Relaxed structures from a DFT study of the etch step (*NH)(*O)2SiF + HF(g) → (*NH)(*O)SiF2 + *OH (HF breaking the Si-O back bond; NH in place of one of the site's O neighbours) on α-cristobalite SiO2(101) with 4.9 single silanols per nm²

They can include metastable forms, forms that only their symmetry keeps from distorting, and reference structures, such as a clean host or a free molecule. Many lattices were held, and may come from another functional. Learned potentials proposed many of the starting structures, and made any amorphous part.

A slab (2 F, 17 H, 1 N, 62 O and 32 Si atoms), relaxed in r2SCAN+rVV10 with the first 40 atoms held:
114
Lattice="12.8567 0 0 -2.0524 12.6918 0 0 0 22.5" pbc="T T F"
H 7.08 2.814 6
H 3.353 5.987 6
H -0.375 9.16 6
H 8.755 12.333 6
H 1.73 0.184 6.474
H 10.859 3.357 6.474
H 7.132 6.53 6.474
H 3.405 9.703 6.474
O 5.86 1.102 7.332
O 2.133 4.275 7.332
O 11.262 7.448 7.332
O 7.535 10.621 7.332
Si 6.589 2.542 7.355
Si 2.862 5.715 7.355
Si -0.866 8.888 7.355
Si 8.264 12.061 7.355
Si 2.254 0.295 7.843
O 9.267 0.518 7.774
Si 11.383 3.467 7.843
O 5.539 3.691 7.774
Si 7.656 6.64 7.843
O 1.812 6.864 7.774
Si 3.929 9.813 7.843
O 10.941 10.037 7.774
O 0 2.816 7.898
O 9.129 5.989 7.898
O 5.402 9.162 7.898
O 1.675 12.335 7.898
Si 5.232 0.017 8.345
O 2.383 1.84 8.29
Si 1.505 3.19 8.345
O 11.512 5.013 8.29
Si 10.634 6.363 8.345
O 7.785 8.186 8.29
Si 6.907 9.536 8.345
O 4.058 11.358 8.29
O 7.806 2.577 8.414
O 4.078 5.75 8.414
O 0.351 8.923 8.414
O 9.481 12.096 8.414
Si 9.104 1.719 8.855
O 10.408 2.671 8.867
Si 5.377 4.892 8.854
O 6.68 5.847 8.864
Si 1.651 8.066 8.855
O 2.954 9.021 8.864
Si 10.781 11.239 8.851
O -0.771 12.193 8.864
O 5.276 0.635 9.839
O 1.533 3.867 9.807
O 10.641 7.019 9.819
O 6.948 10.144 9.833
O 5.183 4.301 10.345
O 8.889 1.138 10.356
O 1.447 7.506 10.357
O 10.588 10.674 10.351
H 5.284 11.893 11.031
O 0.069 2.214 11.195
Si 0.836 3.639 11.237
O 9.086 5.451 11.237
Si 4.552 0.474 11.27
Si 9.938 6.83 11.256
O 5.514 8.465 11.325
Si 6.218 9.915 11.258
O 1.774 11.725 11.323
O 5.072 11.046 11.443
O 3.465 1.655 11.49
O -0.194 4.841 11.549
O 8.969 8.082 11.574
Si 9.412 1.421 11.879
Si 5.639 4.491 11.891
Si 1.915 7.703 11.898
Si 11.065 10.917 11.881
O 10.884 0.792 12.092
O 9.538 3.011 12.132
O 7.118 3.88 12.131
O 3.379 7.074 12.126
O -0.326 10.294 12.126
O -1.646 12.49 12.225
Si 12.428 1.174 12.34
Si 8.651 4.345 12.347
O 5.746 6.044 12.292
O 2.032 9.266 12.296
O 5.672 0.684 12.413
O 1.982 3.664 12.38
O 11.096 6.806 12.388
Si 4.924 7.429 12.432
O 7.38 10.056 12.389
Si 1.221 10.653 12.412
Si 3.275 2.74 12.691
Si -0.435 5.937 12.723
Si 8.709 9.189 12.734
O 4.58 3.684 12.811
O 0.839 6.928 12.831
O 9.983 10.187 12.84
N 8.404 0.592 12.979
H 6.818 12.438 13.301
Si 6.812 0.645 13.537
O -0.205 1.865 13.8
O 8.889 4.971 13.828
O 5.061 8.051 13.918
O 1.404 11.327 13.889
H 0.704 1.823 14.136
O 2.891 1.971 14.077
O -0.792 5.18 14.12
O 8.364 8.461 14.147
H 3.272 1.101 14.246
H 9.8 4.937 14.156
H -0.408 4.307 14.268
H 8.775 7.611 14.337
H 5.951 8.221 14.251
H 2.186 11.063 14.385
F 4.515 12.058 14.442
F 6.56 1.893 14.466

A slab (2 F, 17 H, 1 N, 62 O and 32 Si atoms), relaxed in r2SCAN+rVV10 with the first 40 atoms held:
114
Lattice="12.8567 0 0 -2.0524 12.6918 0 0 0 22.5" pbc="T T F"
H 7.08 2.814 6
H 3.353 5.987 6
H -0.375 9.16 6
H 8.755 12.333 6
H 1.73 0.184 6.474
H 10.859 3.357 6.474
H 7.132 6.53 6.474
H 3.405 9.703 6.474
O 5.86 1.102 7.332
O 2.133 4.275 7.332
O 11.262 7.448 7.332
O 7.535 10.621 7.332
Si 6.589 2.542 7.355
Si 2.862 5.715 7.355
Si -0.866 8.888 7.355
Si 8.264 12.061 7.355
Si 2.254 0.295 7.843
O 9.267 0.518 7.774
Si 11.383 3.467 7.843
O 5.539 3.691 7.774
Si 7.656 6.64 7.843
O 1.812 6.864 7.774
Si 3.929 9.813 7.843
O 10.941 10.037 7.774
O 0 2.816 7.898
O 9.129 5.989 7.898
O 5.402 9.162 7.898
O 1.675 12.335 7.898
Si 5.232 0.017 8.345
O 2.383 1.84 8.29
Si 1.505 3.19 8.345
O 11.512 5.013 8.29
Si 10.634 6.363 8.345
O 7.785 8.186 8.29
Si 6.907 9.536 8.345
O 4.058 11.358 8.29
O 7.806 2.577 8.414
O 4.078 5.75 8.414
O 0.351 8.923 8.414
O 9.481 12.096 8.414
Si 10.781 11.24 8.849
Si 9.105 1.719 8.857
O 10.408 2.675 8.862
Si 5.377 4.89 8.855
O 6.68 5.845 8.865
Si 1.65 8.065 8.853
O 2.956 9.024 8.876
O -0.769 12.191 8.867
O 5.261 0.647 9.831
O 1.543 3.859 9.81
O 10.646 7.003 9.827
O 6.9 10.141 9.839
O 5.175 4.299 10.347
O 10.591 10.665 10.346
O 8.913 1.156 10.356
O 1.444 7.498 10.351
O 0.115 2.164 11.19
Si 0.867 3.596 11.244
O 9.156 5.373 11.248
Si 4.59 0.429 11.273
Si 9.971 6.774 11.272
O 5.65 8.282 11.259
Si 6.227 9.8 11.268
O 1.898 11.63 11.319
O 3.438 1.54 11.528
H 4.125 10.454 11.501
O -0.168 4.788 11.581
O 8.981 8.006 11.608
O 5.01 10.822 11.609
Si 9.439 1.355 11.881
Si 5.66 4.404 11.891
Si 1.949 7.657 11.883
Si 11.089 10.882 11.871
O 10.923 0.734 12.051
O 7.152 3.809 12.068
O 3.422 7.032 12.055
O -0.289 10.255 12.077
O 9.561 2.935 12.222
O -1.608 12.445 12.245
Si 12.455 1.128 12.331
O 2.089 9.224 12.292
O 5.694 0.652 12.42
O 2.024 3.615 12.377
Si 8.673 4.277 12.352
O 5.751 5.931 12.389
O 11.143 6.773 12.392
Si 4.971 7.338 12.404
O 7.406 10.011 12.367
Si 1.248 10.603 12.403
Si 3.287 2.657 12.703
Si -0.396 5.899 12.741
Si 8.733 9.145 12.738
O 4.624 3.555 12.796
O 0.888 6.887 12.83
O 10.018 10.132 12.827
N 8.455 0.476 12.96
H 6.809 12.252 13.141
Si 6.867 0.562 13.51
O -0.2 1.83 13.789
O 8.843 4.943 13.829
O 5.057 8.059 13.849
O 1.391 11.273 13.883
H 0.703 1.783 14.142
O 2.888 1.925 14.105
H 9.724 4.868 14.219
O -0.733 5.165 14.152
H 5.934 8.229 14.217
O 8.379 8.453 14.166
H 3.252 1.049 14.28
H -0.382 4.276 14.285
F 6.67 1.822 14.44
H 8.762 7.591 14.358
H 2.213 11.097 14.355
F 4.511 11.985 14.416

A slab (2 F, 17 H, 1 N, 62 O and 32 Si atoms), relaxed in r2SCAN+rVV10 with the first 40 atoms held:
114
Lattice="12.8567 0 0 -2.0524 12.6918 0 0 0 22.5" pbc="T T F"
H 7.08 2.814 6
H 3.353 5.987 6
H -0.375 9.16 6
H 8.755 12.333 6
H 1.73 0.184 6.474
H 10.859 3.357 6.474
H 7.132 6.53 6.474
H 3.405 9.703 6.474
O 5.86 1.102 7.332
O 2.133 4.275 7.332
O 11.262 7.448 7.332
O 7.535 10.621 7.332
Si 6.589 2.542 7.355
Si 2.862 5.715 7.355
Si -0.866 8.888 7.355
Si 8.264 12.061 7.355
Si 2.254 0.295 7.843
O 9.267 0.518 7.774
Si 11.383 3.467 7.843
O 5.539 3.691 7.774
Si 7.656 6.64 7.843
O 1.812 6.864 7.774
Si 3.929 9.813 7.843
O 10.941 10.037 7.774
O 0 2.816 7.898
O 9.129 5.989 7.898
O 5.402 9.162 7.898
O 1.675 12.335 7.898
Si 5.232 0.017 8.345
O 2.383 1.84 8.29
Si 1.505 3.19 8.345
O 11.512 5.013 8.29
Si 10.634 6.363 8.345
O 7.785 8.186 8.29
Si 6.907 9.536 8.345
O 4.058 11.358 8.29
O 7.806 2.577 8.414
O 4.078 5.75 8.414
O 0.351 8.923 8.414
O 9.481 12.096 8.414
Si 10.778 11.239 8.847
Si 9.106 1.72 8.856
O 10.409 2.675 8.863
Si 5.378 4.891 8.857
O 6.682 5.844 8.865
Si 1.65 8.067 8.851
O 2.957 9.018 8.871
O -0.77 12.188 8.868
O 5.262 0.632 9.837
O 1.551 3.855 9.812
O 10.661 7.003 9.825
O 6.896 10.153 9.838
O 10.56 10.654 10.335
O 8.922 1.157 10.357
O 5.183 4.311 10.356
O 1.436 7.512 10.355
O 0.168 2.124 11.192
O 9.19 5.343 11.23
O 5.699 8.243 11.247
Si 4.606 0.403 11.284
Si 0.893 3.57 11.251
Si 9.995 6.749 11.269
Si 6.244 9.774 11.264
O 1.854 11.634 11.337
O 3.474 1.535 11.543
O -0.159 4.743 11.598
O 8.991 7.965 11.616
O 5.005 10.776 11.578
Si 9.465 1.344 11.876
Si 5.678 4.399 11.898
Si 1.954 7.652 11.881
Si 11.085 10.838 11.853
O 10.951 0.724 12.034
O 3.436 7.036 12.021
O -0.302 10.175 12.008
O 7.172 3.808 12.064
H 4.289 10.385 12.094
O 9.584 2.921 12.232
O -1.59 12.396 12.245
Si 12.489 1.09 12.326
Si 8.698 4.265 12.345
O 2.072 9.207 12.347
O 5.726 0.598 12.421
O 2.053 3.605 12.381
O 5.754 5.918 12.426
O 11.167 6.746 12.388
Si 4.982 7.329 12.387
O 7.424 9.969 12.369
Si 1.215 10.581 12.385
Si 3.316 2.648 12.715
Si -0.376 5.869 12.744
Si 8.746 9.102 12.746
O 4.655 3.542 12.81
O 0.913 6.85 12.828
O 10.029 10.092 12.829
N 8.491 0.46 12.956
H 6.869 12.249 13.15
Si 6.901 0.482 13.507
O -0.166 1.783 13.788
O 8.866 4.95 13.814
O 5.033 8.098 13.812
O 1.338 11.311 13.84
H 0.742 1.746 14.132
O 2.913 1.921 14.118
H 9.745 4.871 14.209
O -0.716 5.153 14.165
H 5.899 8.267 14.204
O 8.408 8.406 14.175
H 3.318 1.065 14.307
H -0.362 4.267 14.307
H 8.726 7.508 14.321
F 4.617 11.849 14.346
F 6.664 1.688 14.499
H 1.432 10.756 14.619

A slab (2 F, 17 H, 1 N, 62 O and 32 Si atoms), relaxed in r2SCAN+rVV10 with the first 40 atoms held:
114
Lattice="12.8567 0 0 -2.0524 12.6918 0 0 0 22.5" pbc="T T F"
H 7.08 2.814 6
H 3.353 5.987 6
H -0.375 9.16 6
H 8.755 12.333 6
H 1.73 0.184 6.474
H 10.859 3.357 6.474
H 7.132 6.53 6.474
H 3.405 9.703 6.474
O 5.86 1.102 7.332
O 2.133 4.275 7.332
O 11.262 7.448 7.332
O 7.535 10.621 7.332
Si 6.589 2.542 7.355
Si 2.862 5.715 7.355
Si -0.866 8.888 7.355
Si 8.264 12.061 7.355
Si 2.254 0.294 7.843
O 9.266 0.518 7.774
Si 11.383 3.467 7.843
O 5.539 3.691 7.774
Si 7.656 6.64 7.843
O 1.812 6.864 7.774
Si 3.929 9.813 7.843
O 10.942 10.037 7.774
O 0 2.816 7.898
O 9.129 5.989 7.898
O 5.402 9.162 7.898
O 1.675 12.335 7.898
Si 5.232 0.017 8.345
O 2.383 1.84 8.29
Si 1.505 3.19 8.345
O 11.512 5.013 8.29
Si 10.634 6.363 8.345
O 7.785 8.186 8.29
Si 6.907 9.536 8.345
O 4.058 11.358 8.29
O 7.806 2.577 8.414
O 4.078 5.75 8.414
O 0.351 8.923 8.414
O 9.48 12.096 8.414
Si 1.65 8.064 8.85
Si 10.781 11.239 8.849
Si 9.104 1.717 8.858
O 10.408 2.673 8.864
Si 5.38 4.892 8.852
O 6.68 5.848 8.865
O 2.954 9.025 8.876
O -0.77 12.192 8.868
O 5.229 0.647 9.834
O 1.542 3.856 9.813
O 10.648 7.013 9.823
O 6.912 10.159 9.831
O 5.198 4.298 10.345
O 1.454 7.47 10.338
O 10.596 10.654 10.342
O 8.909 1.146 10.356
O 0.107 2.182 11.212
O 5.638 8.329 11.249
Si 4.59 0.465 11.298
Si 0.867 3.609 11.251
O 9.17 5.395 11.261
Si 9.982 6.797 11.274
Si 6.234 9.839 11.261
O 1.893 11.674 11.397
H 4.138 10.496 11.5
O 3.462 1.594 11.579
O -0.159 4.811 11.582
O 8.991 8.028 11.613
O 5.023 10.872 11.589
Si 9.453 1.359 11.871
Si 5.702 4.439 11.879
Si 1.976 7.655 11.86
Si -1.749 10.878 11.862
O 10.93 0.721 12.045
O 3.446 7.02 12.045
O 7.18 3.819 12.082
O -0.278 10.24 12.069
O 9.598 2.944 12.175
O 2.125 9.229 12.221
O -1.587 12.445 12.215
Si 12.463 1.116 12.331
O 5.811 5.975 12.34
O 5.741 0.702 12.397
O 2.02 3.634 12.388
Si 8.708 4.28 12.352
O 11.159 6.802 12.389
Si 4.99 7.359 12.385
O 7.413 10.035 12.363
Si 1.257 10.583 12.424
Si 3.317 2.735 12.733
Si -0.379 5.93 12.737
Si 8.739 9.171 12.737
O 4.652 3.635 12.807
O 0.913 6.907 12.825
O 10.03 10.148 12.829
N 8.476 0.515 12.987
H 6.889 12.345 13.267
Si 6.878 0.536 13.508
O -0.202 1.779 13.808
O 8.89 4.904 13.843
O 5.072 8.058 13.842
O 1.372 11.121 13.949
H 0.677 1.684 14.199
O 2.96 2.083 14.181
H 9.787 4.869 14.202
O -0.727 5.213 14.156
H 5.95 8.235 14.204
O 8.369 8.495 14.17
F 4.532 11.906 14.341
H -0.291 4.377 14.354
H 8.824 7.687 14.425
H 2.225 11.015 14.383
F 6.612 1.717 14.532
H 3.664 1.668 14.688
